Relaxed point defects in SmGeO (R-3m)

Each is one defect in a periodic cell, named by the atoms that it adds and removes. Nearby atoms may have rearranged, and its site needn't be the most stable one. Unless it was free, the lattice is the bulk crystal's, which may come from another functional.

Ge in place of one O atom (Ge17O15Sm16, charge -2), relaxed in r2SCAN:
48
Lattice="-7.8235 -6.7754 0 7.8235 -6.7754 0 1.9559 -5.6461 8.5251" pbc="T T T"
Ge -3.861 -4.496 0.449
Ge -1.96 -7.935 0.483
Ge 1.95 -7.936 0.485
Ge -0.015 -4.589 0.467
Ge 3.873 -4.475 0.455
Ge -0.011 -11.264 0.589
Ge -5.851 -7.918 0.572
Ge 5.859 -7.92 0.593
Ge -0.012 -13.574 2.807
Sm -2.256 -12.201 2.763
Sm 2.238 -12.201 2.753
Sm -0.011 -9.067 2.775
Sm -4 -8.982 2.771
Sm 3.991 -8.973 2.779
Sm -1.929 -5.711 2.771
Sm 1.923 -5.713 2.778
Sm 0.005 -2.642 2.787
O -0.009 -6.817 3.348
O 5.773 -10.292 3.378
O -2.014 -10.015 3.37
O 2.004 -10.004 3.36
O -3.829 -6.792 3.373
O 3.813 -6.788 3.383
O 2.035 -3.525 3.372
O 2.055 -12.31 5.123
O -3.949 -9.03 5.135
O 0.009 -9.028 5.148
O 0.021 -15.944 5.153
O 5.911 -12.447 5.154
O -2.036 -12.334 5.155
O 3.953 -9.003 5.168
O 1.939 -5.676 5.159
Sm 0.012 -13.556 5.609
Sm 3.91 -13.554 5.708
Sm -5.852 -10.196 5.743
Sm 5.868 -10.177 5.726
Sm -1.974 -10.117 5.714
Sm 1.977 -10.123 5.709
Sm 0.003 -6.788 5.747
Sm 3.923 -6.769 5.749
Ge -1.931 -14.651 7.856
Ge 1.942 -14.652 7.872
Ge 5.854 -14.666 7.882
Ge -0.003 -11.326 7.891
Ge 3.915 -11.301 7.932
Ge -3.924 -11.282 8.002
Ge 7.824 -11.303 8.005
Ge 1.956 -7.892 8.006

Ge in place of one O atom (Ge17O15Sm16, charge -1, atomic moments summing to 0.5 μB), loosely relaxed in r2SCAN:
48
Lattice="-7.8235 -6.7754 0 7.8235 -6.7754 0 1.9559 -5.6461 8.5251" pbc="T T T"
Ge -1.961 -7.933 0.49
Ge 1.952 -7.942 0.489
Ge -0.014 -4.588 0.474
Ge -3.858 -4.5 0.453
Ge 3.867 -4.477 0.458
Ge -0.004 -11.287 0.56
Ge -5.886 -7.905 0.567
Ge 5.886 -7.908 0.577
Ge -0.009 -13.548 2.772
Sm -2.27 -12.208 2.765
Sm 2.255 -12.203 2.764
Sm -0.011 -9.071 2.784
Sm -3.997 -8.981 2.775
Sm 3.99 -8.976 2.78
Sm -1.924 -5.716 2.774
Sm 1.915 -5.713 2.78
Sm -0.002 -2.621 2.788
O -0.006 -6.83 3.35
O 5.784 -10.286 3.372
O -2.019 -10.027 3.358
O 2.007 -10.012 3.358
O -3.831 -6.793 3.378
O 3.812 -6.789 3.378
O 2.019 -3.511 3.364
O 0.015 -15.91 5.149
O -2.028 -12.351 5.142
O 2.053 -12.325 5.128
O -3.945 -9.029 5.145
O 5.911 -12.449 5.158
O 0.003 -9.037 5.152
O 3.961 -9.005 5.167
O 1.939 -5.666 5.168
Sm 0.018 -13.541 5.583
Sm 3.92 -13.551 5.716
Sm -5.857 -10.19 5.735
Sm 5.872 -10.183 5.722
Sm -1.978 -10.128 5.711
Sm 1.98 -10.122 5.71
Sm 0.006 -6.793 5.741
Sm 3.91 -6.77 5.742
Ge 1.937 -14.655 7.896
Ge 5.867 -14.667 7.914
Ge -1.938 -14.646 7.892
Ge 0.003 -11.329 7.899
Ge 3.91 -11.306 7.942
Ge -3.916 -11.281 7.994
Ge 7.821 -11.291 7.999
Ge 1.954 -7.903 7.99

O in place of one Sm atom (Ge16O17Sm15, charge -3), loosely relaxed in r2SCAN:
48
Lattice="-7.8235 -6.7754 0 7.8235 -6.7754 0 1.9559 -5.6461 8.5251" pbc="T T T"
Ge -1.954 -8.06 0.513
Ge 1.944 -7.979 0.534
Ge 0.002 -11.316 0.557
Ge -5.854 -8.001 0.58
Ge 5.861 -7.979 0.589
Ge -3.96 -4.565 0.578
Ge 3.922 -4.567 0.556
Ge 0.034 -4.539 0.601
Sm -1.945 -12.494 2.841
Sm 1.921 -12.496 2.849
Sm -3.883 -9.111 2.783
Sm 3.868 -9.097 2.798
Sm -0.01 -9.031 2.75
Sm 1.968 -5.678 2.78
Sm 7.82 -9.056 2.892
Sm -1.978 -5.68 2.852
O -0.006 -13.607 3.162
O -1.898 -10.179 3.321
O 1.89 -10.166 3.316
O 5.797 -10.229 3.348
O -3.859 -6.896 3.3
O 3.853 -6.882 3.301
O -0.012 -6.746 3.324
O 2.007 -3.451 3.337
O -2.311 -12.305 5.025
O 2.359 -12.285 5.014
O 7.83 -9.43 5.106
O -3.901 -9.078 5.121
O 3.921 -9.061 5.126
O 0.009 -8.907 5.055
O 1.967 -5.688 5.136
O 5.872 -12.468 5.161
Sm 3.912 -13.623 5.704
Sm -1.871 -10.254 5.682
Sm -5.841 -10.198 5.71
Sm 1.892 -10.238 5.677
Sm 5.859 -10.189 5.722
Sm 0.016 -6.774 5.704
Sm 3.917 -6.827 5.698
O 0.018 -11.245 6.454
Ge -1.953 -14.72 7.904
Ge 1.945 -14.709 7.877
Ge 5.884 -14.726 7.968
Ge -3.931 -11.365 8.004
Ge 7.833 -11.35 8.005
Ge 3.912 -11.336 7.992
Ge 1.94 -7.939 7.99
Ge 0 -11.401 8.258

O in place of one Sm atom (Ge16O17Sm15, charge -5), loosely relaxed in r2SCAN:
48
Lattice="-7.8235 -6.7754 0 7.8235 -6.7754 0 1.9559 -5.6461 8.5251" pbc="T T T"
Ge -1.977 -7.938 0.528
Ge -0.016 -11.286 0.575
Ge -5.877 -7.976 0.608
Ge 1.919 -7.963 0.594
Ge 5.864 -7.961 0.633
Ge -3.935 -4.579 0.606
Ge -0.028 -4.573 0.576
Ge 3.905 -4.546 0.634
Sm -3.989 -9.02 2.803
Sm 3.943 -9.031 2.815
Sm -2.01 -5.722 2.816
Sm 1.973 -5.717 2.829
Sm -0.031 -9.185 2.888
Sm 7.805 -9.164 2.892
Sm -1.781 -12.393 3.033
Sm 1.73 -12.38 3.034
O -0.02 -13.793 3.148
O -2.117 -10.034 3.308
O 2.059 -10.028 3.311
O 5.792 -10.263 3.389
O -3.917 -6.837 3.383
O -0.023 -6.758 3.381
O 3.869 -6.846 3.392
O 1.995 -3.484 3.396
O -0.023 -11.226 4.157
O 7.821 -9.472 5.148
O 5.857 -12.453 5.181
O -2.371 -12.306 5.185
O 2.352 -12.293 5.177
O -3.907 -9.075 5.193
O 3.891 -9.083 5.199
O -0.012 -8.828 5.224
O 1.956 -5.671 5.191
Sm -1.82 -10.26 5.649
Sm 1.803 -10.25 5.661
Sm 3.936 -13.627 5.768
Sm -5.835 -10.193 5.768
Sm 5.832 -10.196 5.764
Sm 3.871 -6.859 5.782
Sm -0.006 -6.705 5.764
Ge -1.947 -14.711 7.942
Ge 1.909 -14.677 7.934
Ge 5.859 -14.715 8.017
Ge -0.031 -11.337 7.962
Ge 3.912 -11.318 8.029
Ge 1.929 -7.933 8.016
Ge -3.941 -11.332 8.054
Ge 7.807 -11.326 8.077

O in place of one Ge atom (Ge15O17Sm16, charge -2), loosely relaxed in r2SCAN:
48
Lattice="-7.8235 -6.7754 0 7.8235 -6.7754 0 1.9559 -5.6461 8.5251" pbc="T T T"
Ge -0.015 -11.277 0.495
Ge -5.765 -7.886 0.509
Ge 1.845 -7.895 0.512
Ge 5.87 -7.905 0.504
Ge -3.878 -4.531 0.5
Ge -0.023 -4.516 0.47
Ge 3.914 -4.517 0.495
O -1.954 -7.923 2.142
Sm -3.77 -8.963 2.744
Sm -1.96 -5.811 2.675
Sm -1.957 -12.48 2.777
Sm 1.911 -12.386 2.782
Sm 3.895 -9.067 2.767
Sm 7.826 -9.069 2.764
Sm -0.128 -8.954 2.751
Sm 1.991 -5.609 2.766
O -0.008 -13.584 3.339
O 1.958 -10.17 3.346
O 5.86 -10.119 3.329
O 3.903 -6.809 3.33
O 1.941 -3.395 3.343
O -1.947 -10.337 3.402
O -4.048 -6.7 3.387
O 0.125 -6.681 3.385
O 0.019 -15.824 5.119
O 5.871 -12.443 5.097
O -3.873 -8.995 5.123
O -0.02 -8.966 5.105
O 3.919 -9.037 5.122
O 2.028 -5.615 5.147
O -1.962 -12.476 5.153
O 1.925 -12.385 5.153
Sm 0.004 -13.55 5.733
Sm 3.902 -13.519 5.678
Sm -1.922 -10.188 5.704
Sm 5.872 -10.183 5.653
Sm -5.829 -10.144 5.665
Sm 1.912 -10.137 5.691
Sm 3.925 -6.799 5.708
Sm 0.03 -6.727 5.677
Ge -1.857 -14.714 7.931
Ge 1.881 -14.693 7.917
Ge 5.847 -14.694 7.946
Ge 0.019 -11.365 7.929
Ge -3.876 -11.271 7.941
Ge 3.89 -11.286 7.924
Ge 7.822 -11.288 7.92
Ge 1.992 -7.887 7.941

O in place of one Ge atom (Ge15O17Sm16, charge -3, atomic moments summing to 0.6 μB), loosely relaxed in r2SCAN:
48
Lattice="-7.8235 -6.7754 0 7.8235 -6.7754 0 1.9559 -5.6461 8.5251" pbc="T T T"
Ge -0.002 -11.279 0.486
Ge -5.808 -7.918 0.496
Ge 1.894 -7.915 0.502
Ge 5.869 -7.909 0.503
Ge -3.884 -4.526 0.485
Ge -0.02 -4.527 0.475
Ge 3.911 -4.502 0.486
O -1.953 -7.905 2.157
Sm -3.767 -8.957 2.709
Sm -0.125 -8.944 2.713
Sm -1.964 -5.797 2.683
Sm -1.952 -12.48 2.778
Sm 1.901 -12.394 2.778
Sm 3.888 -9.073 2.755
Sm 7.828 -9.067 2.769
Sm 2.001 -5.606 2.763
O 1.949 -10.179 3.34
O 5.858 -10.115 3.334
O 3.909 -6.815 3.331
O 1.944 -3.394 3.343
O -0.009 -13.592 3.355
O -1.936 -10.337 3.386
O -4.055 -6.699 3.385
O 0.132 -6.675 3.382
O 0.022 -15.833 5.132
O 5.874 -12.439 5.101
O -3.853 -9.003 5.09
O -0.019 -8.966 5.089
O 3.895 -9.049 5.103
O -1.962 -12.47 5.154
O 1.92 -12.388 5.156
O 2.032 -5.616 5.152
Sm 3.893 -13.538 5.687
Sm -1.918 -10.189 5.7
Sm 5.859 -10.169 5.67
Sm -5.81 -10.133 5.677
Sm 1.903 -10.146 5.692
Sm 3.936 -6.816 5.72
Sm 0.034 -6.729 5.679
Sm 0.001 -13.565 5.787
Ge -1.887 -14.675 7.932
Ge 1.914 -14.674 7.921
Ge 5.854 -14.665 7.942
Ge 0.006 -11.353 7.941
Ge -3.893 -11.287 7.949
Ge 3.906 -11.293 7.939
Ge 7.82 -11.281 7.933
Ge 1.97 -7.885 7.947

One interstitial O atom (Ge36O37Sm36, charge -2), relaxed in r2SCAN:
109
Lattice="3.9118 -9.0338 8.5251 -9.7794 1.1292 8.5251 -9.7794 -10.163 0" pbc="T T T"
Ge -3.909 -4.527 0.536
Sm -11.727 -9.047 2.798
Sm -7.833 -9.034 2.801
Sm -1.944 -5.661 2.793
Sm -5.875 -5.635 2.794
Sm -3.91 -2.264 2.788
Sm 0.004 -2.265 2.791
O -9.778 -10.167 3.374
O -5.897 -10.165 3.374
O -7.818 -6.778 3.367
O -3.924 -6.745 3.371
O -5.863 -3.383 3.36
O -1.954 -3.38 3.361
O -3.906 -0.004 3.368
O -1.975 -5.622 5.15
O -7.794 -2.258 5.149
O -9.782 -12.421 5.156
O -5.894 -12.419 5.153
O -11.736 -9.044 5.163
O -7.827 -9.04 5.164
O -3.922 -9.031 5.166
O -9.767 -5.678 5.153
O -5.872 -5.645 5.157
O 1.974 -5.627 5.151
O -3.912 -2.257 5.15
Sm -1.834 -10.234 5.626
Sm -7.829 -13.542 5.727
Sm -13.694 -10.158 5.733
Sm -9.78 -10.162 5.736
Sm -5.846 -10.161 5.731
Sm -11.747 -6.762 5.731
Sm -7.816 -6.788 5.73
Sm -3.907 -6.793 5.724
Sm -0.002 -6.707 5.729
Sm -9.72 -3.424 5.73
Sm -5.859 -3.389 5.724
Sm -1.962 -3.377 5.726
Ge -9.78 -14.668 7.991
Ge -5.885 -14.694 7.992
Ge -15.646 -11.296 7.977
Ge -11.744 -11.3 7.988
Ge -7.814 -11.297 7.989
Ge -3.916 -11.299 7.964
Ge -0.002 -11.301 8.004
Ge -17.608 -7.909 7.975
Ge -13.691 -7.909 7.981
Ge -9.78 -7.899 7.987
Ge -5.866 -7.906 7.978
Ge -1.953 -7.918 7.95
Ge 1.958 -7.917 7.958
Ge -11.734 -4.523 7.961
Ge -7.811 -4.534 7.988
Ge -3.905 -4.511 7.969
Ge -9.782 -1.134 7.962
Ge -9.78 -10.159 9.044
Ge -5.874 -16.948 9.078
Ge -3.912 -13.552 9.07
Ge -11.736 -13.541 9.09
Ge -7.824 -13.54 9.097
Ge -17.606 -10.161 9.072
Ge -13.69 -10.161 9.085
Ge -5.864 -10.158 9.086
Ge -1.964 -10.161 9.06
Ge 1.963 -10.159 9.06
Ge -15.657 -6.763 9.062
Ge -11.734 -6.77 9.087
Ge -7.821 -6.781 9.09
Ge -3.893 -6.765 9.056
Ge 0.001 -6.789 9.057
Ge -9.777 -3.385 9.068
Ge -5.862 -3.387 9.073
Sm -9.775 -14.752 11.319
Sm -13.676 -14.653 11.327
Sm -5.873 -14.664 11.324
Sm -15.629 -11.295 11.324
Sm -3.933 -11.297 11.316
Sm -13.751 -7.869 11.318
Sm -5.806 -7.87 11.314
Sm -1.947 -7.918 11.32
Sm -7.833 -4.53 11.322
Sm -11.613 -11.223 11.422
Sm -7.945 -11.223 11.422
Sm -9.779 -8.043 11.419
O -9.781 -12.601 11.83
O -11.89 -8.943 11.827
O -7.669 -8.943 11.827
O -11.751 -15.833 11.896
O -7.803 -15.836 11.899
O -17.606 -12.417 11.886
O -13.701 -12.421 11.886
O -5.857 -12.427 11.883
O -3.882 -9.039 11.896
O -9.78 -5.631 11.882
O -5.859 -5.618 11.891
O -9.78 -10.163 12.784
O -11.73 -18.075 13.687
O -13.697 -14.711 13.681
O -9.779 -14.697 13.692
O -11.888 -11.385 13.747
O -7.669 -11.384 13.746
O -5.856 -7.909 13.688
O -9.777 -7.728 13.743
Sm -15.658 -15.84 14.244
Sm -9.779 -12.286 14.153
Sm -7.946 -9.105 14.151
Sm -3.927 -9.033 14.249
Sm -11.725 -15.8 14.251
Sm -13.751 -12.459 14.259
Ge -11.736 -13.551 16.484
